Relaxed structures: CsAuTe2Se

One point defect at a time was put into CsAuTe2Se: Te vacancy; Cs vacancy. The perfect cell has 40 atoms. Its lattice was held, and the atoms relaxed.

CsAuTe2Se (C2/c), relaxed in r2SCAN+rVV10:
{"group": "C2/c", "cell": {"a": 6.851, "b": 13.394, "c": 8.14, "beta": 107.13}, "sites": [["Au", "4e", 0, 0.445, 0.25], ["Cs", "4e", 0, 0.1763, 0.25], ["Se", "4e", 0, 0.1957, 0.75], ["Te", "8f", 0.2311, 0.4249, 0.049]]}

A neutral Te vacancy in CsAuTe2Se (C2/c), 40-atom cell, relaxed in r2SCAN:
39
Lattice="-6.0841 6.8252 7.6786 -6.0841 -6.8252 7.6786 7.812 6.8252 8.3656" pbc="T T T"
Cs -1.943 -2.505 5.704
Se -2.006 2.304 5.858
Cs 1.346 4.469 6.229
Te -0.663 0.746 7.497
Te -4.554 -1.009 8.176
Te 5.794 5.86 8.794
Se -0.535 5.544 9.307
Au -6.706 -0.754 9.637
Cs -6.651 -4.438 9.696
Cs -3.228 2.387 9.708
Se -6.632 4.343 9.672
Se -3.301 -2.499 9.92
Au 3.465 6.065 10.011
Au 0.238 -0.749 10.073
Au -2.768 5.909 10.264
Te -8.809 -1.054 11.151
Te -5.191 5.855 11.27
Te 1.164 6.101 11.262
Te -1.926 -0.934 11.52
Te -5.82 0.963 12.072
Te -2.381 8.002 12.417
Te 4.434 7.66 12.539
Te 1.175 0.871 12.588
Au -7.878 0.662 13.618
Se -4.46 2.6 13.597
Au -4.54 7.549 13.795
Cs -1.037 4.413 13.936
Au -1.024 0.713 13.97
Au 2.279 7.448 13.984
Cs 2.297 11.089 14.005
Se -1.142 9.471 14.189
Se 2.52 2.315 14.326
Te -9.944 0.745 15.171
Te -3.195 1.097 15.35
Te 0.268 7.777 15.603
Te -3.687 5.862 16.301
Cs -6.241 2.423 17.113
Se -2.359 4.247 17.882
Cs -2.307 9.225 17.978

A neutral Te vacancy in CsAuTe2Se (C2/c), 40-atom cell, relaxed in PBEsol:
39
Lattice="-6.1653 6.6104 7.491 -6.1653 -6.6104 7.491 7.4795 6.6104 7.8152" pbc="T T T"
Cs -2.114 -2.337 5.44
Se -2.092 2.414 5.624
Cs 1.177 4.423 5.888
Te -0.767 0.778 7.229
Te -4.741 -1.094 7.849
Te 5.401 5.515 8.206
Se -0.822 5.315 8.82
Cs -6.77 -4.428 9.447
Au -6.814 -0.763 9.399
Cs -3.352 2.205 9.376
Se -6.788 3.93 9.418
Au 3.134 5.84 9.492
Se -3.506 -2.636 9.606
Au 0.022 -0.767 9.622
Au -3.011 5.725 9.819
Te 0.87 5.899 10.795
Te -8.85 -1.118 10.986
Te -5.356 5.524 10.976
Te -2.091 -1.024 11.14
Te -6.043 1.063 11.624
Te 3.959 7.549 11.799
Te -2.675 7.841 11.829
Te 0.803 0.914 11.97
Se -4.691 2.781 13.103
Au -8.034 0.675 13.238
Au 1.865 7.248 13.317
Au -4.771 7.316 13.271
Au -1.355 0.712 13.405
Cs -1.258 4.342 13.443
Cs 1.941 10.83 13.358
Se -1.485 9.383 13.609
Se 2.131 2.373 13.725
Te -10.026 0.748 14.879
Te -3.446 1.219 14.856
Te -0.07 7.654 15.008
Te -4.036 5.566 15.59
Cs -6.529 2.317 16.45
Se -2.715 3.908 17.163
Cs -2.764 8.816 17.234

A neutral Te vacancy in CsAuTe2Se (C2/c), 40-atom cell, relaxed in r2SCAN+rVV10:
39
Lattice="-6.0981 6.6972 7.565 -6.0981 -6.6972 7.565 7.5954 6.6972 8.0559" pbc="T T T"
Cs -2.002 -2.427 5.605
Se -2.047 2.389 5.747
Cs 1.24 4.417 6.032
Te -0.712 0.798 7.367
Te -4.63 -1.027 7.977
Te 5.596 5.694 8.454
Se -0.678 5.36 9.021
Au -6.746 -0.756 9.484
Cs -3.274 2.297 9.545
Se -6.671 4.117 9.506
Cs -6.684 -4.393 9.553
Se -3.406 -2.577 9.7
Au 3.295 5.913 9.707
Au 0.112 -0.794 9.813
Au -2.887 5.777 10.003
Te -8.809 -1.088 11.043
Te 1.015 5.921 10.985
Te -5.274 5.686 11.088
Te -2.029 -1.007 11.293
Te -5.916 1.016 11.823
Te 4.193 7.58 12.134
Te -2.515 7.889 12.076
Te 0.965 0.919 12.207
Se -4.568 2.701 13.315
Au -7.925 0.655 13.423
Au -4.64 7.428 13.498
Au -1.206 0.731 13.623
Au 2.046 7.342 13.589
Cs 2.093 10.93 13.622
Cs -1.129 4.362 13.665
Se -1.319 9.43 13.819
Se 2.303 2.358 13.956
Te -9.976 0.736 14.994
Te -3.333 1.148 15.051
Te 0.073 7.725 15.244
Te -3.849 5.675 15.895
Cs -6.366 2.341 16.748
Se -2.55 4.034 17.478
Cs -2.537 9.018 17.551

A neutral Cs vacancy in CsAuTe2Se (C2/c), 40-atom cell, relaxed in r2SCAN:
39
Lattice="-6.0841 6.8252 7.6786 -6.0841 -6.8252 7.6786 7.812 6.8252 8.3656" pbc="T T T"
Te -3.26 0.86 4.241
Se -1.846 2.491 5.726
Cs 1.543 4.39 5.947
Cs -1.984 -2.435 6
Cs -4.954 4.202 6.465
Te -0.627 1.001 7.503
Te -4.585 -0.376 8.35
Te -1.108 5.821 8.355
Te 5.838 5.771 8.73
Cs -6.851 -4.308 9.491
Au -6.828 -0.544 9.667
Se -6.796 4.216 9.739
Se -3.263 -2.096 9.813
Au -3.263 5.966 9.813
Se 0.27 4.216 9.887
Au 0.303 -0.544 9.959
Au 3.685 6.089 10.156
Te -1.941 -0.376 11.276
Te -5.417 5.821 11.271
Te 1.533 5.771 11.582
Te -5.898 1.001 12.123
Te -2.507 7.889 12.167
Te 1.164 0.712 12.641
Cs -1.571 4.202 13.16
Au -8.023 0.7 13.597
Au -4.586 7.525 13.708
Au -1.104 0.595 13.943
Se -4.68 2.491 13.9
Se -1.121 9.303 13.879
Au 2.39 7.42 14.049
Se 2.407 2.478 14.113
Te -10.102 1.063 15.138
Te -3.265 0.86 15.385
Te 0.123 7.537 15.351
Te -3.681 5.823 16.163
Cs -5.758 2.518 17.813
Se -2.399 4.264 17.835
Cs -2.399 9.213 17.835
Te -1.116 5.823 19.507

A neutral Cs vacancy in CsAuTe2Se (C2/c), 40-atom cell, relaxed in PBEsol:
39
Lattice="-6.1653 6.6104 7.491 -6.1653 -6.6104 7.491 7.4795 6.6104 7.8152" pbc="T T T"
Se -1.95 2.68 5.481
Cs 1.363 4.392 5.682
Cs -2.083 -2.219 5.757
Cs -5.045 4.189 6.331
Te -0.804 1.137 7.298
Te -4.703 -0.666 7.982
Te -1.331 5.571 7.964
Te 5.461 5.403 8.133
Cs -6.951 -4.302 9.136
Au -6.893 -0.638 9.385
Se 0.027 3.828 9.401
Se -3.443 -2.449 9.465
Au 0.008 -0.638 9.545
Se -6.913 3.828 9.529
Au -3.443 5.825 9.465
Au 3.38 5.816 9.627
Te -8.938 -1.086 10.934
Te -2.182 -0.666 10.948
Te -5.554 5.571 10.966
Te 1.298 5.403 11.121
Te -6.082 1.137 11.632
Te -2.882 7.796 11.67
Te 4.074 7.644 11.834
Te 0.814 0.795 11.996
Cs -1.84 4.189 12.599
Au -8.148 0.732 13.162
Au -4.903 7.343 13.259
Au 1.972 7.288 13.334
Au -1.378 0.677 13.411
Se -4.935 2.68 13.449
Se 2.091 2.652 13.371
Se -1.497 9.263 13.374
Te -0.22 7.405 14.749
Te -10.169 1.185 14.751
Te -3.479 1.033 14.911
Te -4.113 5.525 15.488
Se -2.786 3.915 17.118
Cs -2.786 8.796 17.118
Cs -6.1 2.308 17.285

A neutral Cs vacancy in CsAuTe2Se (C2/c), 40-atom cell, relaxed in r2SCAN+rVV10:
39
Lattice="-6.0981 6.6972 7.565 -6.0981 -6.6972 7.565 7.5954 6.6972 8.0559" pbc="T T T"
Te -3.294 0.943 4.114
Se -1.891 2.595 5.598
Cs 1.455 4.366 5.803
Cs -2.043 -2.332 5.851
Cs -5.016 4.206 6.292
Te -0.744 1.057 7.385
Te -4.609 -0.501 8.122
Te -1.215 5.614 8.126
Te 5.643 5.585 8.42
Cs -6.802 -4.279 9.362
Au -6.837 -0.596 9.465
Se -3.343 -2.254 9.61
Se -6.816 3.95 9.585
Se 0.13 3.95 9.634
Au -3.343 5.79 9.61
Au 0.15 -0.596 9.754
Au 3.503 5.907 9.855
Te -2.078 -0.501 11.097
Te -5.471 5.614 11.093
Te 1.364 5.585 11.291
Te -5.943 1.057 11.834
Te -2.709 7.817 11.858
Te 0.989 0.804 12.301
Cs -1.671 4.206 12.927
Au -8.042 0.714 13.337
Au -4.743 7.411 13.447
Se -1.328 9.301 13.528
Se -4.796 2.595 13.621
Au 2.144 7.374 13.61
Au -1.235 0.677 13.665
Se 2.237 2.604 13.747
Te -10.076 1.12 14.926
Te -0.08 7.501 14.974
Te -3.393 0.943 15.105
Te -3.887 5.65 15.791
Cs -5.983 2.419 17.422
Se -2.595 4.039 17.42
Cs -2.595 8.98 17.42
Te -1.302 5.65 19.049
